Relaxed surfaces of Sc3SiN2 (P63/mmc)

Miller indices refer to the conventional cell with roughly a = 3.2 Å, c = 18.7 Å. A slab's termination, or an adsorbate's site, needn't be the most stable one. Unless it was free, the lattice is the bulk crystal's, which may come from another functional.

A (10-10) slab (12 N, 18 Sc and 6 Si atoms), relaxed in RPBE with the first 20 atoms held:
36
Lattice="3.236 0 0 0 18.7924 0 0 0 26.1097" pbc="T T F"
Sc 0 2.532 11.187
Sc 0 6.864 11.187
N 0 10.742 11.187
N 0 17.447 11.187
N 1.618 1.346 12.121
N 1.618 8.051 12.121
Sc 1.618 11.929 12.121
Sc 1.618 16.26 12.121
Sc 0 0 13.055
Si 0 4.698 13.055
Sc 0 9.396 13.055
Si 0 14.094 13.055
Sc 1.618 2.532 13.989
Sc 1.618 6.864 13.989
N 1.618 10.742 13.989
N 1.618 17.447 13.989
N 0 1.346 14.923
N 0 8.051 14.923
Sc 0 11.929 14.923
Sc 0 16.26 14.923
Si 0 4.698 7.991
Sc 1.618 2.403 8.457
Sc 1.618 6.993 8.457
N 0 1.287 9.322
N 0 8.109 9.322
Si 1.618 4.698 10.038
Sc 1.618 9.424 10.37
Sc 1.618 18.765 10.37
Sc 1.618 0.028 15.739
Sc 1.618 9.369 15.739
Si 1.618 14.094 16.072
N 0 10.683 16.787
N 0 17.505 16.787
Sc 1.618 11.799 17.653
Sc 1.618 16.389 17.653
Si 0 14.094 18.118

A (10-10) slab with N added as an adsorbate (25 N, 36 Sc and 12 Si atoms), relaxed in RPBE with the first 56 atoms held:
73
Lattice="6.4719 0 0 0 18.7924 0 0 0 26.1097" pbc="T T F"
Si 0 4.698 6.741
Si 3.236 4.698 6.741
Sc 1.618 2.403 7.207
Sc 4.854 2.403 7.207
Sc 1.618 6.993 7.207
Sc 4.854 6.993 7.207
N 0 1.287 8.072
N 3.236 1.287 8.072
N 0 8.109 8.072
N 3.236 8.109 8.072
Si 1.618 4.698 8.788
Si 4.854 4.698 8.788
Sc 1.618 9.424 9.12
Sc 4.854 9.424 9.12
Sc 1.618 18.765 9.12
Sc 4.854 18.765 9.12
Sc 0 2.532 9.937
Sc 3.236 2.532 9.937
Sc 0 6.864 9.937
Sc 3.236 6.864 9.937
N 0 10.742 9.937
N 3.236 10.742 9.937
N 0 17.447 9.937
N 3.236 17.447 9.937
N 1.618 1.346 10.871
N 4.854 1.346 10.871
N 1.618 8.051 10.871
N 4.854 8.051 10.871
Sc 1.618 11.929 10.871
Sc 4.854 11.929 10.871
Sc 1.618 16.26 10.871
Sc 4.854 16.26 10.871
Sc 0 0 11.805
Sc 3.236 0 11.805
Si 0 4.698 11.805
Si 3.236 4.698 11.805
Sc 0 9.396 11.805
Sc 3.236 9.396 11.805
Si 0 14.094 11.805
Si 3.236 14.094 11.805
Sc 1.618 2.532 12.739
Sc 4.854 2.532 12.739
Sc 1.618 6.864 12.739
Sc 4.854 6.864 12.739
N 1.618 10.742 12.739
N 4.854 10.742 12.739
N 1.618 17.447 12.739
N 4.854 17.447 12.739
N 0 1.346 13.673
N 3.236 1.346 13.673
N 0 8.051 13.673
N 3.236 8.051 13.673
Sc 0 11.929 13.673
Sc 3.236 11.929 13.673
Sc 0 16.26 13.673
Sc 3.236 16.26 13.673
Sc 1.619 0.027 14.494
Sc 4.853 0.027 14.494
Sc 1.627 9.389 14.515
Sc 4.845 9.389 14.515
Si 1.484 14.111 14.846
Si 4.988 14.111 14.846
N 0 10.679 15.441
N 3.236 10.648 15.504
N 0 17.51 15.528
N 3.236 17.528 15.538
Sc 1.623 16.394 16.393
Sc 4.849 16.394 16.393
Sc 1.54 11.817 16.488
Sc 4.932 11.817 16.488
Si 3.236 14.127 16.698
Si 0 14.196 17.1
N 0 12.579 17.684

A (10-10) slab with N added as an adsorbate (25 N, 36 Sc and 12 Si atoms), relaxed in RPBE with the first 56 atoms held:
73
Lattice="6.4719 0 0 0 18.7924 0 0 0 26.1097" pbc="T T F"
Si 0 4.698 6.741
Si 3.236 4.698 6.741
Sc 1.618 2.403 7.207
Sc 4.854 2.403 7.207
Sc 1.618 6.993 7.207
Sc 4.854 6.993 7.207
N 0 1.287 8.072
N 3.236 1.287 8.072
N 0 8.109 8.072
N 3.236 8.109 8.072
Si 1.618 4.698 8.788
Si 4.854 4.698 8.788
Sc 1.618 9.424 9.12
Sc 4.854 9.424 9.12
Sc 1.618 18.765 9.12
Sc 4.854 18.765 9.12
Sc 0 2.532 9.937
Sc 3.236 2.532 9.937
Sc 0 6.864 9.937
Sc 3.236 6.864 9.937
N 0 10.742 9.937
N 3.236 10.742 9.937
N 0 17.447 9.937
N 3.236 17.447 9.937
N 1.618 1.346 10.871
N 4.854 1.346 10.871
N 1.618 8.051 10.871
N 4.854 8.051 10.871
Sc 1.618 11.929 10.871
Sc 4.854 11.929 10.871
Sc 1.618 16.26 10.871
Sc 4.854 16.26 10.871
Sc 0 0 11.805
Sc 3.236 0 11.805
Si 0 4.698 11.805
Si 3.236 4.698 11.805
Sc 0 9.396 11.805
Sc 3.236 9.396 11.805
Si 0 14.094 11.805
Si 3.236 14.094 11.805
Sc 1.618 2.532 12.739
Sc 4.854 2.532 12.739
Sc 1.618 6.864 12.739
Sc 4.854 6.864 12.739
N 1.618 10.742 12.739
N 4.854 10.742 12.739
N 1.618 17.447 12.739
N 4.854 17.447 12.739
N 0 1.346 13.673
N 3.236 1.346 13.673
N 0 8.051 13.673
N 3.236 8.051 13.673
Sc 0 11.929 13.673
Sc 3.236 11.929 13.673
Sc 0 16.26 13.673
Sc 3.236 16.26 13.673
N 1.618 4.698 12.773
Sc 1.618 0.027 14.493
Sc 4.854 0.032 14.492
Sc 1.618 9.37 14.493
Sc 4.854 9.364 14.492
Si 1.618 14.094 14.83
Si 4.854 14.094 14.832
N 3.236 10.679 15.535
N 6.47 10.679 15.535
N 3.236 17.51 15.535
N 6.47 17.51 15.535
Sc 1.617 11.801 16.399
Sc 4.853 11.796 16.401
Sc 1.617 16.388 16.399
Sc 4.853 16.393 16.401
Si 3.239 14.094 16.843
Si 6.468 14.094 16.844

A (10-10) slab (24 N, 36 Sc and 12 Si atoms), relaxed in RPBE with the first 56 atoms held:
72
Lattice="6.4719 0 0 0 18.7924 0 0 0 26.1097" pbc="T T F"
Si 0 4.698 6.741
Si 3.236 4.698 6.741
Sc 1.618 2.403 7.207
Sc 4.854 2.403 7.207
Sc 1.618 6.993 7.207
Sc 4.854 6.993 7.207
N 0 1.287 8.072
N 3.236 1.287 8.072
N 0 8.109 8.072
N 3.236 8.109 8.072
Si 1.618 4.698 8.788
Si 4.854 4.698 8.788
Sc 1.618 9.424 9.12
Sc 4.854 9.424 9.12
Sc 1.618 18.765 9.12
Sc 4.854 18.765 9.12
Sc 0 2.532 9.937
Sc 3.236 2.532 9.937
Sc 0 6.864 9.937
Sc 3.236 6.864 9.937
N 0 10.742 9.937
N 3.236 10.742 9.937
N 0 17.447 9.937
N 3.236 17.447 9.937
N 1.618 1.346 10.871
N 4.854 1.346 10.871
N 1.618 8.051 10.871
N 4.854 8.051 10.871
Sc 1.618 11.929 10.871
Sc 4.854 11.929 10.871
Sc 1.618 16.26 10.871
Sc 4.854 16.26 10.871
Sc 0 0 11.805
Sc 3.236 0 11.805
Si 0 4.698 11.805
Si 3.236 4.698 11.805
Sc 0 9.396 11.805
Sc 3.236 9.396 11.805
Si 0 14.094 11.805
Si 3.236 14.094 11.805
Sc 1.618 2.532 12.739
Sc 4.854 2.532 12.739
Sc 1.618 6.864 12.739
Sc 4.854 6.864 12.739
N 1.618 10.742 12.739
N 4.854 10.742 12.739
N 1.618 17.447 12.739
N 4.854 17.447 12.739
N 0 1.346 13.673
N 3.236 1.346 13.673
N 0 8.051 13.673
N 3.236 8.051 13.673
Sc 0 11.929 13.673
Sc 3.236 11.929 13.673
Sc 0 16.26 13.673
Sc 3.236 16.26 13.673
Sc 1.618 0.027 14.489
Sc 4.854 0.027 14.489
Sc 1.618 9.369 14.49
Sc 4.854 9.369 14.49
Si 1.625 14.094 14.838
Si 4.847 14.094 14.838
N 0 10.683 15.537
N 3.236 10.682 15.538
N 0 17.507 15.536
N 3.236 17.508 15.538
Sc 1.618 11.801 16.399
Sc 4.854 11.801 16.399
Sc 1.618 16.39 16.4
Sc 4.854 16.39 16.4
Si 0 14.096 16.845
Si 3.236 14.096 16.855

A (10-18) slab (24 N, 36 Sc and 12 Si atoms), relaxed in r2SCAN with the first 26 atoms held:
72
Lattice="3.2051 0 0 0 28.97 0 0 0 25.2777" pbc="T T F"
Sc 1.603 12.849 10.697
Sc 0 4.666 11.015
N 1.603 6.131 11.324
Sc 0 26.625 11.291
N 0 24.45 11.577
Si 0 0.451 11.748
Sc 0 7.694 11.748
Si 0 14.936 11.748
Sc 0 22.179 11.748
N 0 19.907 11.918
N 1.603 9.256 12.171
Sc 0 17.732 12.204
Sc 0 10.721 12.48
Sc 1.603 2.538 12.798
N 0 4.004 13.106
Sc 1.603 24.497 13.074
N 1.603 22.322 13.36
Sc 1.603 5.566 13.53
Si 1.603 12.808 13.53
Sc 1.603 20.051 13.53
Si 1.603 27.293 13.53
N 1.603 17.78 13.701
N 0 7.128 13.954
Sc 1.603 15.605 13.986
Sc 1.603 8.594 14.262
Sc 0 0.411 14.581
Sc 0 1.602 7.516
Sc 0 9.026 7.489
N 1.603 10.386 7.804
N 0 28.631 8.135
Si 0 4.294 8.263
Sc 0 11.936 8.271
Sc 0 26.415 8.323
N 0 24.231 8.504
N 1.603 13.495 8.608
Sc 0 22.23 8.606
Si 0 17.99 8.792
Sc 0 14.966 8.87
Sc 1.603 6.714 9.195
N 0 8.22 9.477
Sc 1.603 28.803 9.475
Si 1.603 2.776 9.663
N 1.603 26.575 9.721
Sc 1.603 9.787 9.989
N 1.603 22.018 10
Sc 1.603 24.338 9.955
Si 1.603 16.747 10.221
N 0 11.373 10.364
Sc 1.603 19.782 10.387
N 1.603 1.887 14.914
Sc 0 22.448 14.891
Si 0 25.483 15.057
Sc 0 3.473 15.289
Sc 0 17.892 15.323
N 0 20.211 15.278
Si 0 10.483 15.615
N 0 15.655 15.557
N 1.603 5.039 15.801
Sc 0 13.426 15.802
Sc 0 6.546 16.082
Sc 1.603 27.264 16.408
Si 1.603 24.239 16.486
Sc 1.603 20 16.672
N 0 28.734 16.67
N 1.603 17.999 16.774
Sc 1.603 1.323 17.007
Si 1.603 8.966 17.015
Sc 1.603 15.815 16.955
N 1.603 13.599 17.143
N 0 2.873 17.473
Sc 1.603 4.233 17.789
Sc 1.603 11.657 17.761

A (10-16) slab (20 N, 30 Sc and 10 Si atoms), relaxed in r2SCAN with the first 22 atoms held:
60
Lattice="3.2051 0 0 0 24.9706 0 0 0 25.3454" pbc="T T F"
N 1.603 15.469 10.801
Sc 0 16.964 10.897
N 1.603 24.124 11.097
Sc 0 3.861 11.586
Si 0 6.694 11.639
Si 1.603 19.18 11.639
Sc 1.603 22.013 11.691
N 0 1.75 12.18
Sc 1.603 8.91 12.38
N 0 10.405 12.476
Sc 1.603 12.011 12.673
Sc 0 24.497 12.673
N 0 13.618 12.869
Sc 1.603 15.113 12.965
N 0 22.273 13.166
Sc 1.603 2.01 13.655
Si 1.603 4.843 13.707
Si 0 17.328 13.707
Sc 0 20.161 13.759
N 1.603 24.869 14.248
Sc 0 7.059 14.448
N 1.603 8.553 14.544
Sc 0 7.218 7.268
Si 0 10.019 7.645
N 0 5.399 8.173
Sc 1.603 12.607 8.266
N 0 14.059 8.378
Sc 1.603 15.638 8.623
Sc 0 3.191 8.691
N 0 17.277 8.744
Sc 1.603 18.735 8.842
N 0 1.063 9.184
Si 1.603 8.726 9.21
Sc 1.603 5.751 9.471
Si 0 20.898 9.639
Sc 0 24.011 9.635
N 1.603 3.581 10.048
Sc 0 10.776 10.342
N 1.603 12.257 10.395
Sc 1.603 1.373 10.586
Sc 0 13.846 10.634
Sc 0 10.176 14.711
Sc 1.603 22.649 14.76
N 1.603 11.765 14.951
Sc 0 13.247 15.003
N 1.603 20.442 15.297
Sc 0 0.011 15.71
Si 0 3.124 15.706
Sc 1.603 18.272 15.874
Si 1.603 15.296 16.136
N 0 22.96 16.162
Sc 1.603 5.288 16.504
N 0 6.746 16.601
Sc 1.603 8.384 16.723
Sc 0 20.832 16.654
N 0 9.964 16.967
Sc 1.603 11.416 17.079
N 0 18.624 17.173
Si 0 14.004 17.701
Sc 0 16.805 18.077

A (10-15) slab (20 N, 30 Sc and 10 Si atoms), relaxed in r2SCAN with the first 22 atoms held:
60
Lattice="3.2051 0 0 1.6026 23.2116 0 0 0 25.4683" pbc="T T F"
N 3.205 14.955 10.735
Sc 1.603 13.458 10.772
Sc 1.603 16.573 10.787
N 3.205 18.191 10.84
Sc 1.603 19.688 10.802
Sc 1.603 1.576 11.143
N 3.205 6.308 11.211
Si 3.205 21.961 11.344
Sc 3.205 4.137 11.9
Si 1.603 9.525 12.456
N 3.205 1.966 12.589
Sc 1.603 6.699 12.656
Sc 3.205 11.798 12.997
N 1.603 13.295 12.96
Sc 3.205 14.913 13.012
Sc 3.205 18.028 13.027
N 1.603 16.531 13.065
N 1.603 4.649 13.436
Sc 1.603 23.127 13.368
Si 1.603 20.301 13.568
Sc 1.603 2.478 14.125
Si 3.205 7.866 14.681
Sc 3.205 7.141 7.564
Sc 1.603 9.871 7.937
Si 1.603 12.599 8.134
N 3.205 5.279 8.324
N 1.603 16.592 8.549
Sc 3.205 15.132 8.567
Sc 3.205 18.18 8.647
N 1.603 19.816 8.629
Sc 3.205 21.275 8.599
Sc 3.205 3.316 8.927
N 1.603 7.902 8.892
Si 3.205 0.281 9.204
Sc 1.603 5.775 9.712
Si 3.205 11.365 9.784
N 1.603 3.599 10.323
Sc 3.205 8.438 10.379
N 1.603 0.257 14.73
Sc 3.205 5.054 14.859
Sc 1.603 10.15 15.2
N 3.205 11.658 15.196
Sc 1.603 13.271 15.204
Sc 1.603 16.337 15.213
N 3.205 14.863 15.293
N 3.205 3.081 15.642
Sc 3.205 21.44 15.599
Si 3.205 18.416 16.188
Sc 3.205 0.73 16.638
Si 1.603 6.517 16.629
N 1.603 21.688 16.868
Sc 1.603 3.345 17.053
Sc 3.205 8.625 17.428
N 1.603 10.066 17.399
Sc 3.205 11.688 17.368
N 1.603 13.269 17.469
Sc 3.205 14.722 17.451
N 1.603 1.534 17.591
Si 1.603 17.259 17.86
Sc 1.603 20.045 17.936

A (10-17) slab (24 N, 36 Sc and 12 Si atoms), relaxed in r2SCAN with the first 26 atoms held:
72
Lattice="3.2051 0 0 1.6026 26.9015 0 0 0 26.0978" pbc="T T F"
N 3.205 4.679 10.969
Sc 3.205 2.424 11.289
N 3.205 0.169 11.61
Sc 1.603 11.803 11.719
Si 1.603 22.099 11.769
N 3.205 13.286 11.93
Sc 1.603 24.92 12.039
Sc 1.603 14.872 12.249
Sc 1.603 4.825 12.459
N 3.205 16.459 12.569
Si 1.603 7.646 12.729
Sc 1.603 17.942 12.779
N 1.603 2.674 12.889
Sc 1.603 0.419 13.209
N 3.205 25.066 13.53
Sc 3.205 9.798 13.639
Si 3.205 20.094 13.689
N 1.603 11.281 13.85
Sc 3.205 22.915 13.959
Sc 3.205 12.868 14.169
Sc 3.205 2.821 14.379
N 1.603 14.454 14.488
Si 3.205 5.641 14.649
Sc 3.205 15.937 14.699
N 3.205 0.67 14.808
Sc 1.603 25.316 15.129
Sc 3.205 6.122 7.513
Sc 1.603 15.956 7.918
N 3.205 4.142 7.955
N 3.205 17.328 8.144
Sc 3.205 2.161 8.202
Sc 1.603 8.735 8.349
Sc 1.603 18.91 8.515
Si 1.603 25.026 8.53
N 3.205 20.488 8.749
Sc 1.603 21.971 8.907
N 1.603 6.625 8.952
Si 1.603 11.37 8.989
Sc 1.603 4.417 9.415
N 1.603 2.107 9.587
Sc 3.205 13.755 9.78
N 1.603 15.275 9.951
Si 3.205 23.898 10.058
Sc 3.205 26.825 10.115
Si 3.205 9.878 10.437
Sc 3.205 16.869 10.362
Sc 3.205 6.912 10.506
N 1.603 18.474 10.633
Sc 3.205 19.981 10.881
N 1.603 23.046 15.379
Sc 1.603 7.765 15.542
N 3.205 9.268 15.78
Si 1.603 17.847 15.931
Sc 1.603 20.875 15.872
Sc 1.603 10.88 16.057
Sc 1.603 0.949 16.27
Si 1.603 3.909 16.308
N 3.205 12.473 16.464
Sc 1.603 13.997 16.64
N 3.205 25.753 16.78
N 3.205 20.931 17.173
Sc 3.205 23.146 17.309
Si 3.205 16.401 17.438
Sc 3.205 5.786 17.516
N 1.603 7.269 17.674
Si 3.205 2.791 17.83
Sc 3.205 8.846 17.905
Sc 3.205 19.115 17.932
Sc 1.603 25.665 18.166
N 1.603 10.422 18.273
N 1.603 23.81 18.383
Sc 3.205 11.801 18.499

A (10-15) slab (20 N, 30 Sc and 10 Si atoms), relaxed in r2SCAN with the first 23 atoms held:
60
Lattice="3.2051 0 0 1.6026 23.2116 0 0 0 25.8916" pbc="T T F"
Sc 3.205 4.137 11.211
Si 1.603 9.525 11.767
N 3.205 1.966 11.9
Sc 1.603 6.699 11.967
Sc 3.205 11.798 12.308
N 1.603 13.295 12.271
Sc 3.205 14.913 12.323
Sc 3.205 18.028 12.338
N 1.603 16.531 12.376
N 1.603 4.649 12.746
Sc 1.603 23.127 12.679
Si 1.603 20.301 12.879
Sc 1.603 2.478 13.436
Si 3.205 7.866 13.992
N 1.603 0.307 14.125
Sc 3.205 5.039 14.192
Sc 1.603 10.139 14.533
N 3.205 11.636 14.496
Sc 1.603 13.254 14.548
N 3.205 14.871 14.601
Sc 1.603 16.368 14.563
Sc 3.205 21.468 14.904
N 3.205 2.989 14.971
Sc 1.603 9.905 7.631
N 3.205 5.057 7.715
Sc 3.205 15.197 7.887
N 1.603 16.59 7.869
N 1.603 19.784 7.925
Sc 3.205 21.226 7.861
Sc 3.205 18.193 7.98
Sc 3.205 3.246 8.271
N 1.603 8.15 8.465
Si 3.205 0.135 8.66
Sc 1.603 5.847 8.664
Si 3.205 11.14 9.61
N 1.603 3.542 9.68
Sc 3.205 8.296 9.751
N 3.205 14.937 10.002
Sc 1.603 13.411 10.08
Sc 1.603 16.552 10.139
N 3.205 18.188 10.141
Sc 1.603 19.706 10.137
Sc 1.603 1.573 10.469
Si 3.205 22.036 10.507
N 3.205 6.324 10.6
Si 3.205 18.479 15.516
Sc 3.205 0.893 15.632
Si 1.603 6.625 15.704
N 1.603 21.952 16.43
Sc 1.603 3.372 16.475
N 1.603 10.044 16.729
Sc 3.205 11.645 16.699
Sc 3.205 8.563 16.8
N 1.603 13.247 16.782
Sc 3.205 14.703 16.768
N 1.603 1.352 17.006
Si 1.603 17.244 17.191
Sc 1.603 19.973 17.346
Si 3.205 5.733 17.351
Sc 3.205 22.715 17.754

A (10-14) slab (20 N, 30 Sc and 10 Si atoms), relaxed in r2SCAN with the first 23 atoms held:
60
Lattice="3.2051 0 0 0 21.6664 0 0 0 26.6333" pbc="T T F"
N 1.603 8.655 11.614
Sc 0 3.94 12.033
Sc 1.603 20.499 12.217
N 0 19.014 12.408
Si 0 1.149 12.522
Sc 1.603 6.566 12.522
Si 0 11.983 12.522
Sc 1.603 17.399 12.522
N 0 15.784 12.636
Sc 1.603 14.299 12.827
Sc 0 9.192 13.012
N 1.603 4.477 13.431
N 0 7.232 13.997
Sc 1.603 2.518 14.416
Sc 0 19.077 14.601
N 1.603 17.591 14.792
Sc 0 5.143 14.906
Si 1.603 10.56 14.906
Sc 0 15.977 14.906
Si 1.603 21.393 14.906
N 1.603 14.362 15.02
Sc 0 12.877 15.211
Sc 1.603 7.769 15.395
Sc 1.603 1.461 7.438
N 0 0.049 7.619
Sc 1.603 9.16 7.904
Si 0 14.609 7.936
N 0 18.556 7.927
Sc 1.603 20.138 7.859
Sc 0 11.9 8.001
Sc 1.603 17.128 8.089
Si 0 3.55 8.252
N 1.603 7.439 8.861
N 0 10.052 9.151
Sc 1.603 5.483 9.544
Si 1.603 13.564 9.691
Sc 0 0.268 9.842
Si 1.603 2.604 10.011
N 1.603 20.411 10.009
Sc 0 7.99 10.183
Sc 0 18.808 10.174
N 1.603 17.207 10.251
Sc 0 15.748 10.478
Sc 1.603 10.713 10.58
N 0 5.897 11.043
N 0 3.027 15.73
N 1.603 5.889 16.363
Sc 0 1.141 16.775
Si 0 9.376 17.019
Sc 1.603 17.615 17.006
N 0 16.141 17.133
Sc 1.603 14.602 17.202
Si 0 19.95 17.338
N 0 12.978 17.389
Sc 1.603 3.7 17.603
Sc 1.603 11.554 17.57
Sc 0 6.326 17.742
N 1.603 1.455 18.034
N 0 4.581 18.471
Sc 1.603 21.5 19.087

A (1 0 -1 11) slab (32 N, 48 Sc and 16 Si atoms), relaxed in r2SCAN with the first 36 atoms held:
96
Lattice="3.2051 0 0 1.6026 35.7552 0 0 0 26.1874" pbc="T T F"
N 3.205 32.496 10.991
Sc 1.603 11.952 11.061
N 1.603 27.163 11.13
N 1.603 14.223 11.232
Sc 1.603 16.416 11.275
Si 3.205 2.42 11.422
Sc 1.603 33.899 11.516
Sc 3.205 28.644 11.783
Si 1.603 19.113 12.144
Sc 1.603 23.39 12.051
Sc 3.205 5.117 12.291
N 3.205 7.31 12.334
N 1.603 30.125 12.436
Sc 3.205 9.581 12.505
N 3.205 24.793 12.575
N 3.205 11.853 12.677
Sc 3.205 14.046 12.719
Si 1.603 0.05 12.866
Sc 3.205 31.528 12.96
Sc 1.603 26.274 13.227
Sc 3.205 21.019 13.495
Si 3.205 16.742 13.589
Sc 1.603 2.747 13.736
N 1.603 4.94 13.778
Sc 1.603 7.211 13.95
N 3.205 27.755 13.88
N 1.603 22.422 14.019
N 1.603 9.482 14.121
Sc 1.603 11.675 14.164
Si 1.603 33.435 14.311
Sc 1.603 29.158 14.404
Sc 3.205 23.903 14.672
Sc 1.603 18.649 14.939
Si 1.603 14.372 15.033
Sc 3.205 0.376 15.18
N 3.205 2.569 15.223
Sc 3.205 0.173 7.58
Sc 3.205 30.575 7.783
Sc 1.603 12.469 7.971
Si 3.205 25.869 7.956
N 1.603 1.544 8.122
N 1.603 14.484 8.155
Sc 1.603 16.593 8.28
N 1.603 31.835 8.299
N 1.603 19.037 8.471
Sc 1.603 21.106 8.506
Sc 3.205 3.002 8.639
Si 1.603 24.16 8.803
Si 3.205 6.013 8.888
Sc 3.205 33.346 8.894
Sc 1.603 28.023 9.12
Sc 3.205 9.912 9.326
N 3.205 12.086 9.371
N 1.603 34.887 9.48
Sc 3.205 14.35 9.627
N 3.205 29.501 9.622
N 3.205 16.594 9.685
Sc 3.205 18.79 9.754
Sc 1.603 0.525 10.103
Si 1.603 4.613 10.135
Sc 1.603 30.988 10.36
Sc 3.205 25.756 10.656
Sc 1.603 7.412 10.844
N 1.603 9.651 10.758
Si 3.205 21.377 10.788
N 1.603 25.374 15.318
Sc 3.205 4.83 15.392
N 3.205 20.075 15.488
Sc 3.205 9.313 15.581
N 3.205 7.108 15.678
Si 3.205 31.171 15.667
Sc 3.205 26.785 15.796
Sc 1.603 21.595 16.097
Si 3.205 11.891 16.462
Sc 3.205 16.259 16.678
Sc 3.205 33.757 16.7
N 1.603 0.197 16.767
Sc 1.603 2.439 16.834
N 3.205 23.051 16.838
N 1.603 17.829 16.915
N 1.603 4.702 17.09
Sc 1.603 6.903 17.131
Sc 1.603 24.533 17.341
Sc 3.205 19.21 17.481
Si 1.603 28.396 17.64
Si 1.603 10.471 17.659
Sc 1.603 13.727 17.928
Sc 1.603 31.445 17.948
N 1.603 33.518 17.985
N 3.205 14.89 18.098
Sc 3.205 0.191 18.176
N 1.603 20.724 18.183
N 3.205 2.306 18.298
Sc 3.205 4.324 18.48
Si 3.205 26.688 18.498
Sc 3.205 21.978 18.678

A (10-19) slab (28 N, 42 Sc and 14 Si atoms), relaxed in r2SCAN with the first 33 atoms held:
84
Lattice="3.2051 0 0 1.6026 31.1487 0 0 0 26.0913" pbc="T T F"
Si 3.205 2.778 11.18
N 3.205 28.232 11.278
Sc 3.205 14.474 11.394
Sc 3.205 21.489 11.52
N 3.205 7.731 11.635
Sc 3.205 10.009 11.595
N 3.205 12.286 11.555
Sc 1.603 29.677 11.67
Sc 3.205 5.544 11.796
N 1.603 22.935 11.911
Si 3.205 17.24 12.009
Sc 3.205 24.47 12.424
Si 1.603 0.552 12.838
N 1.603 26.006 12.936
Sc 1.603 12.248 13.052
N 1.603 10.06 13.213
Sc 1.603 19.263 13.178
N 1.603 5.505 13.293
Sc 1.603 7.783 13.253
Sc 3.205 27.451 13.328
Sc 1.603 3.318 13.454
N 3.205 20.709 13.569
Si 1.603 15.013 13.667
Sc 1.603 22.244 14.082
Si 1.603 29.475 14.496
N 3.205 23.779 14.594
Sc 3.205 10.021 14.71
Sc 3.205 17.037 14.836
Sc 3.205 5.557 14.911
N 3.205 7.834 14.871
N 3.205 3.279 14.951
Sc 1.603 25.225 14.986
Sc 3.205 1.092 15.112
Sc 3.205 0.154 7.561
Sc 3.205 18.633 7.838
N 1.603 1.571 7.965
N 3.205 16.662 8.35
Sc 3.205 26.01 8.256
Sc 3.205 3.061 8.35
Si 3.205 6.018 8.398
Sc 3.205 14.437 8.416
Sc 3.205 10.245 8.462
N 3.205 12.248 8.475
Si 3.205 21.278 8.742
N 1.603 27.319 8.659
Sc 3.205 28.874 9.112
N 1.603 30.463 9.556
Sc 1.603 16.758 9.695
Si 1.603 4.732 9.761
N 1.603 9.95 9.836
N 1.603 14.518 9.818
Sc 1.603 23.632 9.839
Sc 1.603 12.273 9.924
Sc 1.603 0.764 10.042
Si 1.603 19.689 10.045
Sc 1.603 7.698 10.112
N 3.205 25.113 10.196
Sc 1.603 26.677 10.792
Si 3.205 13.383 14.994
N 1.603 18.523 15.233
Sc 3.205 20.093 15.708
N 1.603 21.623 16.304
Sc 1.603 7.765 16.366
Si 3.205 27.047 16.442
Sc 1.603 3.294 16.588
N 1.603 1.051 16.683
N 1.603 5.58 16.655
Sc 3.205 23.109 16.676
Sc 1.603 14.923 16.812
Sc 3.205 29.968 16.808
N 3.205 16.477 16.913
Si 1.603 10.363 16.993
Sc 1.603 17.903 17.316
Si 1.603 25.449 17.758
N 3.205 19.454 17.87
N 3.205 3.33 18.045
Sc 3.205 5.339 18.031
Sc 3.205 1.134 18.09
Sc 3.205 12.396 18.151
N 1.603 13.555 18.232
N 1.603 30.059 18.156
Sc 1.603 20.756 18.255
Si 3.205 9.156 18.379
Sc 1.603 28.089 18.662
